Relaxed structures from a DFT study of Sn on Ga's site next to interstitial F in InGaZnO4 (P2/m)

They can include metastable forms and reference structures, such as a clean host or a free molecule. Learned potentials proposed many of the starting structures, and made any amorphous part.

A periodic cell (FGa23In24O96SnZn24), relaxed in r2SCAN:
169
Lattice="-9.5138 3.2959 -8.5977 -2.0024 -9.8877 8.5977 -7.7605 6.5918 8.5977" pbc="T T T"
O -11.441 4.941 -5.439
O -8.618 3.309 -5.289
In -10.515 -0.001 -4.322
In -7.634 1.65 -4.308
In -10.511 3.29 -4.288
O -6.671 -0.003 -3.289
O -12.415 3.296 -3.298
O -9.564 -1.643 -3.188
O -9.561 1.639 -3.177
Zn -12.433 -0.028 -1.319
Zn -6.707 0.004 -1.311
Zn -12.433 3.26 -1.319
Zn -6.705 3.29 -1.301
Zn -12.441 6.626 -1.324
Ga -9.569 -1.634 -1.245
Ga -9.56 1.645 -1.235
Ga -3.809 1.633 -1.222
Ga -9.573 4.942 -1.223
Ga -15.28 8.364 -1.248
O -10.483 -3.27 -1.038
O -10.473 0.004 -1.036
O -4.738 -0.002 -1.019
O -10.474 3.288 -1.031
O -7.728 -1.636 -0.924
O -13.44 1.616 -0.922
O -7.719 1.645 -0.921
O -13.408 4.943 -0.915
O -9.552 -4.912 0.928
O -3.802 -1.655 0.923
O -9.561 -1.639 0.932
O -9.554 1.649 0.927
O -3.79 1.634 0.936
O -15.321 4.949 0.916
O -9.566 4.942 0.925
O -12.544 -3.299 1.027
O -6.81 -3.293 1.027
O -12.532 -0.018 1.039
O -6.805 0.003 1.045
O -1.025 -0.001 1.023
O -12.557 3.289 1.028
O -6.803 3.29 1.038
O -12.564 6.602 1.035
O -15.278 8.33 1.008
Ga -7.712 -4.937 1.247
Ga -13.456 -1.656 1.234
Ga -7.715 -1.648 1.229
Ga -1.951 -1.645 1.221
Ga -7.713 1.647 1.241
Zn -10.576 -6.541 1.329
Zn -10.578 -3.28 1.307
Zn -4.845 -3.281 1.326
Zn -10.568 0.006 1.325
Zn -4.826 -0.011 1.296
Ga -13.437 1.624 1.259
Zn -10.576 3.288 1.317
Ga -13.441 4.944 1.262
Zn -16.335 6.685 1.3
O -7.705 4.971 3.146
O -7.712 -4.95 3.187
O -13.466 -1.651 3.173
O -7.705 -1.671 3.163
O -1.949 -1.643 3.164
O -7.712 1.649 3.2
O -13.446 1.65 3.192
O -13.474 4.946 3.175
O -13.446 8.239 3.204
O -10.625 -3.31 3.29
O -4.87 -3.29 3.304
O -10.623 0.017 3.297
O -4.866 -0.018 3.274
O -16.367 3.3 3.263
O -10.631 3.284 3.288
O -4.866 3.309 3.271
O -16.367 6.597 3.271
O -10.632 6.608 3.279
In -3.844 1.645 4.219
In -6.758 -6.593 4.323
In -9.639 -4.948 4.317
In -3.877 -4.944 4.273
In -12.519 -3.296 4.306
In -6.764 -3.306 4.311
In -9.656 -1.672 4.271
In -3.878 -1.651 4.295
In -15.396 -1.647 4.288
In -12.515 -0.001 4.306
In -6.775 -0.023 4.28
In -15.394 1.649 4.278
In -9.635 1.65 4.349
In -12.517 3.295 4.315
In -6.776 3.322 4.272
In -15.403 4.945 4.291
In -9.658 4.972 4.255
In -12.522 6.595 4.319
O -8.664 -6.599 5.322
O -2.894 -6.584 5.3
O -14.424 -3.3 5.297
O -8.664 -3.31 5.317
O -2.896 -3.303 5.298
O -8.697 -0.098 5.274
O -14.426 0.003 5.301
O -5.688 1.65 5.349
O -14.432 3.3 5.302
O -8.699 3.402 5.266
O -5.803 -8.249 5.443
O -5.798 -4.957 5.432
O -11.575 -4.941 5.438
O -11.584 -1.653 5.43
O -5.801 -1.658 5.427
O -11.58 1.649 5.442
O -17.321 1.67 5.408
O -11.584 4.951 5.427
F -7.766 1.652 6.647
Zn -2.94 -6.593 7.276
Zn -8.702 -3.298 7.293
Zn -14.467 0.021 7.282
Zn -8.757 -0.008 7.295
Zn -14.486 3.309 7.283
Zn -8.759 3.314 7.29
Zn -8.701 6.595 7.277
Ga -5.8 -4.984 7.37
Ga -5.757 -1.768 7.362
Ga -11.583 -1.644 7.369
Ga -17.324 1.693 7.351
Ga -11.658 1.653 7.381
Sn -5.882 1.652 7.378
Ga -11.587 4.943 7.37
O -6.732 -6.614 7.577
O -6.723 -3.354 7.568
O -12.488 -3.296 7.577
O -12.516 -0.01 7.575
O -18.242 0.064 7.558
O -12.526 3.313 7.569
O -3.961 -8.236 7.677
O -3.955 -4.952 7.674
O -9.726 -4.95 7.681
O -9.74 -1.665 7.676
O -15.458 -1.625 7.677
O -6.665 -0.203 7.688
O -15.485 1.657 7.667
O -6.67 3.506 7.687
O -9.742 4.97 7.673
O -9.875 1.656 7.761
O -5.787 -4.974 9.521
O -11.566 -1.644 9.522
O -8.79 -3.292 9.609
O -5.753 -1.734 9.594
O -14.558 0.016 9.644
O -8.801 0.004 9.605
O -11.634 1.652 9.609
O -8.801 3.301 9.61
Ga -3.939 -8.243 9.81
Ga -9.712 -4.938 9.811
Ga -9.713 -1.644 9.814
Ga -9.758 1.653 9.793
Zn -6.825 -6.606 9.892
Zn -12.584 -3.29 9.895
Zn -6.82 -3.34 9.914
Ga -15.454 -1.626 9.864
Zn -6.818 -0.089 9.892
Zn -12.594 -0.01 9.926
O -9.71 1.651 11.749
O -9.713 -1.641 11.754
O -6.867 -3.3 11.888
O -12.628 -0.014 11.905
In -8.765 -3.28 12.886
In -11.639 -1.641 12.899
In -8.761 0.009 12.868
O -10.663 -3.279 13.896
O -7.808 -4.929 14.012
